Relaxed structures from a DFT study of (2,4-dimethylpentadienyl)(ethylcyclopentadienyl)ruthenium adsorbed on amorphous HfO2 with 6.7 OH per nm²

They can include metastable forms and reference structures, such as a clean host or a free molecule. Learned potentials proposed many of the starting structures, and made any amorphous part.

A slab (C14H34Hf28O63Ru), relaxed in r2SCAN+rVV10 with the first 49 atoms held:
140
Lattice="11.0452 0 0 -0.3012 10.8186 0 0 0 37" pbc="T T F"
H 3.936 6.808 5
O 4.146 7.473 5.655
H 0.503 1.544 6.021
H 2.618 3.776 6.006
O 1.034 0.885 6.479
O 1.971 3.436 6.627
H 6.892 8.544 6.691
O 1.544 9.102 6.869
O 9.528 8.735 7.066
Hf 3.057 7.979 7.209
H 4.377 10.627 7.22
O 2.018 6.307 7.3
O 4.565 9.685 7.311
O 6.901 8.257 7.61
Hf -0.088 9.996 7.559
O 10.165 4.413 7.75
Hf 2.333 1.742 7.914
O 4.261 1.958 7.916
Hf 1.026 4.792 7.981
H 6.879 6.044 7.958
O 9.872 0.572 8.287
O 6.962 5.309 8.578
O 7.571 2.533 8.751
Hf 8.725 8.243 8.782
O 1.72 0.124 8.932
Hf 5.617 9.168 9.042
O 1.548 3.061 9.13
Hf 8.717 4.309 9.109
O 3.958 7.954 9.117
Hf 5.618 2.347 9.356
O 9.403 6.454 9.389
O 10.53 9.066 9.431
O 5.564 0.263 9.567
Hf 8.797 1.012 9.78
O 7.66 9.826 9.836
O 0.983 5.385 9.872
O 5.046 4.194 9.951
O 6.887 7.56 9.973
O 9.74 2.813 10.215
Hf 6.206 5.764 10.69
O 1.466 8.172 10.661
Hf 0.733 10.249 10.7
Hf -0.152 6.857 10.828
Hf 0.517 3.438 10.92
O 7.726 4.499 10.956
O 4.279 2.079 11.061
O 6.846 1.814 11.203
Hf 3.387 7.977 11.179
O 5.192 9.052 11.168
O 9.963 0.163 11.258
O 0.983 1.481 11.344
O 4.175 6.114 11.33
O 2.795 10.175 11.546
Hf 5.16 0.301 11.637
O 10.302 5.039 11.602
Hf 7.388 8.7 11.744
Hf 4.025 4 11.769
O 9.411 8.093 11.79
O 2.086 3.878 12.163
O 6.748 6.886 12.47
O 6.695 10.459 12.492
Hf 7.485 3.128 12.598
O 5.776 4.249 12.601
O 0.453 9.906 12.73
O 0.394 6.872 12.923
Hf 10.787 1.066 12.991
O 8.858 1.725 13.243
O -0.072 3.156 13.237
O 3.019 8.114 13.244
O 4.421 0.156 13.524
Hf 10.23 5.151 13.59
O 8.285 4.696 13.785
Hf 10.162 8.597 13.751
O 7.952 8.769 13.835
Hf 2.25 10.087 13.758
H 5.798 4.891 13.887
O 3.211 5.205 14.016
Hf 7.915 0.138 14.149
O 1.559 1.226 14.086
O 6.557 1.862 14.075
Hf 1.864 3.326 14.162
O 3.892 2.848 14.269
Hf 7.421 6.714 14.382
Hf 1.937 6.801 14.377
O 9.633 10.523 14.398
O 9.464 6.844 14.626
O 0.76 5.051 14.828
O 5.882 5.332 14.812
O 0.993 8.619 14.869
Hf 4.929 1.333 15.082
O 6.186 10.638 15.654
O 3.105 10.696 15.711
H 8.103 2.778 15.826
Hf 4.216 4.678 15.792
O 6.557 7.719 15.897
H 6.084 9.688 15.878
H 7.875 4.555 16.126
O 2.395 3.576 16.249
O 2.955 6.449 16.182
H 5.975 7.204 16.479
H 2.495 10.759 16.45
H 0.14 0.85 16.606
O 5.176 2.849 16.56
H 1.729 4.171 16.615
H 8.073 1.191 16.73
C 8.465 2.206 16.669
H 3.184 6.929 16.981
H 5.984 2.955 17.092
C 8.203 4.956 17.074
C 9.791 2.367 17.167
H 10.658 6.7 17.296
H 7.702 5.878 17.362
C 10.644 1.175 17.502
C 10.301 3.667 17.456
C 9.567 4.886 17.491
O 4.961 5.558 17.46
H 10.02 0.335 17.815
H 0.235 3.69 17.928
H 5.729 5.151 17.876
C 10.231 6.089 18.099
H 0.322 1.396 18.289
Ru 8.405 3.356 18.518
H 9.501 6.709 18.622
H -0.013 5.82 18.79
H 5.557 3.297 19.303
H 6.963 0.994 19.463
C 6.565 3.188 19.675
C 7.294 1.964 19.807
C 7.386 4.223 20.24
H 0.302 3.625 20.289
H 7.124 5.27 20.308
C 8.527 2.24 20.457
H 9.294 1.514 20.681
C 8.595 3.641 20.732
H 9.716 5.4 21.083
C 0.012 3.727 21.336
C 9.682 4.372 21.454
H 0.026 2.733 21.785
H 0.768 4.328 21.844
H 9.406 4.443 22.514

A slab (C14H34Hf28O63Ru), relaxed in r2SCAN+rVV10 with the first 49 atoms held:
140
Lattice="11.0452 0 0 -0.3012 10.8186 0 0 0 37" pbc="T T F"
H 3.936 6.808 5
O 4.146 7.473 5.655
H 0.503 1.544 6.021
H 2.618 3.776 6.006
O 1.034 0.885 6.479
O 1.971 3.436 6.627
H 6.892 8.544 6.691
O 1.544 9.102 6.869
O 9.528 8.735 7.066
Hf 3.057 7.979 7.209
H 4.377 10.627 7.22
O 2.018 6.307 7.3
O 4.565 9.685 7.311
O 6.901 8.257 7.61
Hf -0.088 9.996 7.559
O 10.165 4.413 7.75
Hf 2.333 1.742 7.914
O 4.261 1.958 7.916
Hf 1.026 4.792 7.981
H 6.879 6.044 7.958
O 9.872 0.572 8.287
O 6.962 5.309 8.578
O 7.571 2.533 8.751
Hf 8.725 8.243 8.782
O 1.72 0.124 8.932
Hf 5.617 9.168 9.042
O 1.548 3.061 9.13
Hf 8.717 4.309 9.109
O 3.958 7.954 9.117
Hf 5.618 2.347 9.356
O 9.403 6.454 9.389
O 10.53 9.066 9.431
O 5.564 0.263 9.567
Hf 8.797 1.012 9.78
O 7.66 9.826 9.836
O 0.983 5.385 9.872
O 5.046 4.194 9.951
O 6.887 7.56 9.973
O 9.74 2.813 10.215
Hf 6.206 5.764 10.69
O 1.466 8.172 10.661
Hf 0.733 10.249 10.7
Hf -0.152 6.857 10.828
Hf 0.517 3.438 10.92
O 7.726 4.499 10.956
O 4.279 2.079 11.061
O 6.846 1.814 11.203
Hf 3.387 7.977 11.179
O 5.192 9.052 11.168
O 9.971 0.16 11.251
O 0.987 1.481 11.34
O 4.173 6.113 11.33
Hf 5.147 0.298 11.636
O 10.302 5.038 11.6
O 2.803 10.18 11.551
Hf 7.381 8.698 11.746
Hf 4.025 4.003 11.769
O 9.406 8.091 11.789
O 2.086 3.875 12.162
O 6.734 6.885 12.467
O 6.687 10.46 12.492
Hf 7.486 3.127 12.602
O 5.773 4.238 12.608
O 0.46 9.905 12.727
O 0.393 6.872 12.921
Hf 10.796 1.06 12.982
O 8.863 1.717 13.234
O -0.072 3.153 13.238
O 3.02 8.114 13.243
O 4.438 0.165 13.537
Hf 10.228 5.154 13.587
Hf 10.163 8.59 13.747
O 8.282 4.703 13.784
O 7.94 8.761 13.835
Hf 2.256 10.094 13.765
H 5.799 4.87 13.917
O 3.204 5.201 14.018
Hf 7.916 0.133 14.14
O 1.568 1.225 14.077
O 6.589 1.88 14.122
Hf 1.865 3.333 14.164
O 3.895 2.851 14.289
Hf 7.421 6.7 14.376
Hf 1.937 6.804 14.379
O 9.632 10.509 14.375
O 9.46 6.84 14.623
O 0.751 5.051 14.826
O 5.887 5.311 14.837
O 0.995 8.626 14.864
Hf 4.938 1.346 15.101
H 9.914 2.023 15.605
O 3.118 10.7 15.717
O 6.244 10.686 15.705
Hf 4.2 4.677 15.813
O 6.621 7.651 15.954
H 6.139 9.751 15.972
H 7.619 3.753 16.073
O 2.97 6.473 16.168
O 2.36 3.59 16.255
H 6.014 7.144 16.517
H 2.513 10.761 16.462
O 5.095 2.842 16.594
H 1.684 4.165 16.635
H 0.111 0.18 16.698
H 8.883 1.112 16.693
C 9.742 1.8 16.665
C 8.293 3.949 16.894
H 3.168 6.931 16.988
H 0.811 1.745 17.13
C 10.973 1.111 17.238
H 5.767 2.904 17.297
C 9.359 3.086 17.328
O 4.937 5.543 17.478
H 7.677 5.987 17.585
C 8.342 5.14 17.676
H 5.588 5.076 18.016
H 6.73 0.935 18.117
H 10.843 0.883 18.296
C 10.042 3.758 18.389
C 9.416 5.022 18.601
C 6.647 1.637 18.945
H 10.9 3.379 18.924
H 8.436 10.794 18.873
Ru 7.936 3.399 18.991
H 5.621 1.858 19.213
H 9.704 5.763 19.331
C 8.589 0.309 19.901
C 7.648 1.479 19.951
H 5.337 3.511 19.979
C 6.212 4.133 20.112
H 5.98 5.196 20.106
H 9.56 0.537 20.344
H 7.853 10.285 20.449
C 7.855 2.466 20.959
C 7.262 3.763 21.005
H 7.782 5.782 21.506
H 8.709 2.307 21.612
C 7.866 4.782 21.933
H 8.918 4.579 22.139
H 7.327 4.79 22.885

A slab (C14H34Hf28O63Ru), relaxed in r2SCAN+rVV10 with the first 49 atoms held:
140
Lattice="11.0452 0 0 -0.3012 10.8186 0 0 0 37" pbc="T T F"
H 3.936 6.808 5
O 4.146 7.473 5.655
H 0.503 1.544 6.021
H 2.618 3.776 6.006
O 1.034 0.885 6.479
O 1.971 3.436 6.627
H 6.892 8.544 6.691
O 1.544 9.102 6.869
O 9.528 8.735 7.066
Hf 3.057 7.979 7.209
H 4.377 10.627 7.22
O 2.018 6.307 7.3
O 4.565 9.685 7.311
O 6.901 8.257 7.61
Hf -0.088 9.996 7.559
O 10.165 4.413 7.75
Hf 2.333 1.742 7.914
O 4.261 1.958 7.916
Hf 1.026 4.792 7.981
H 6.879 6.044 7.958
O 9.872 0.572 8.287
O 6.962 5.309 8.578
O 7.571 2.533 8.751
Hf 8.725 8.243 8.782
O 1.72 0.124 8.932
Hf 5.617 9.168 9.042
O 1.548 3.061 9.13
Hf 8.717 4.309 9.109
O 3.958 7.954 9.117
Hf 5.618 2.347 9.356
O 9.403 6.454 9.389
O 10.53 9.066 9.431
O 5.564 0.263 9.567
Hf 8.797 1.012 9.78
O 7.66 9.826 9.836
O 0.983 5.385 9.872
O 5.046 4.194 9.951
O 6.887 7.56 9.973
O 9.74 2.813 10.215
Hf 6.206 5.764 10.69
O 1.466 8.172 10.661
Hf 0.733 10.249 10.7
Hf -0.152 6.857 10.828
Hf 0.517 3.438 10.92
O 7.726 4.499 10.956
O 4.279 2.079 11.061
O 6.846 1.814 11.203
Hf 3.387 7.977 11.179
O 5.192 9.052 11.168
O 9.957 0.165 11.266
O 0.98 1.479 11.342
O 4.171 6.112 11.328
O 2.797 10.18 11.55
Hf 5.149 0.298 11.637
O 10.306 5.038 11.601
Hf 7.385 8.698 11.742
Hf 4.024 4.003 11.769
O 9.41 8.089 11.793
O 2.086 3.875 12.166
O 6.726 6.891 12.463
O 6.69 10.46 12.484
Hf 7.487 3.129 12.594
O 5.774 4.239 12.603
O 0.454 9.906 12.731
O 0.397 6.87 12.924
Hf 10.793 1.066 12.997
O -0.069 3.156 13.24
O 3.02 8.112 13.242
O 8.861 1.729 13.262
O 4.438 0.147 13.536
Hf 10.235 5.153 13.589
O 8.28 4.728 13.745
Hf 10.165 8.595 13.755
O 7.946 8.764 13.833
Hf 2.253 10.087 13.765
H 5.801 4.868 13.909
O 3.214 5.2 14.023
Hf 7.914 0.129 14.134
O 1.571 1.224 14.079
O 6.567 1.868 14.094
Hf 1.866 3.331 14.172
O 3.897 2.848 14.284
Hf 7.43 6.693 14.365
Hf 1.943 6.798 14.382
O 9.631 10.521 14.404
O 9.47 6.842 14.629
O 0.761 5.054 14.833
O 5.896 5.306 14.83
O 0.999 8.621 14.867
Hf 4.928 1.34 15.093
H 7.633 3.074 15.749
O 3.122 10.688 15.716
O 6.259 10.701 15.711
Hf 4.216 4.675 15.816
O 6.67 7.623 15.973
H 6.159 9.773 15.997
O 2.979 6.464 16.18
O 2.384 3.579 16.256
C 8.412 3.39 16.423
H 2.52 10.745 16.463
H 9.731 1.577 16.624
O 5.122 2.833 16.587
H 1.7 4.135 16.648
H 6.082 7.118 16.558
C 9.518 2.607 16.882
H 7.838 5.504 16.866
C 8.54 4.689 16.986
H 3.199 6.94 16.984
H 5.834 2.884 17.25
O 4.981 5.543 17.472
H 9.056 7.474 17.493
C 10.313 3.437 17.735
C 9.723 4.742 17.785
H 0.143 6.253 17.808
H 5.662 5.092 17.985
H 6.739 0.854 18.088
H 0.183 3.141 18.229
C 10.318 5.963 18.412
C 9.361 7.147 18.489
H 8.467 10.573 18.504
Ru 8.301 3.204 18.61
C 6.866 1.581 18.887
H 8.452 6.891 19.039
H 9.835 7.992 18.991
H 5.932 1.912 19.323
H 10.708 5.715 19.404
C 8.864 0.139 19.521
H 9.919 0.328 19.727
C 8.018 1.37 19.702
C 6.862 4.159 19.939
H 6.738 5.24 19.911
H 5.919 3.63 19.993
H 8.22 10.167 20.196
C 8.468 2.372 20.613
C 8.002 3.72 20.684
H 8.769 5.697 21.022
H 9.404 2.165 21.126
H 9.879 4.407 21.52
C 8.829 4.703 21.466
H 8.447 4.781 22.488
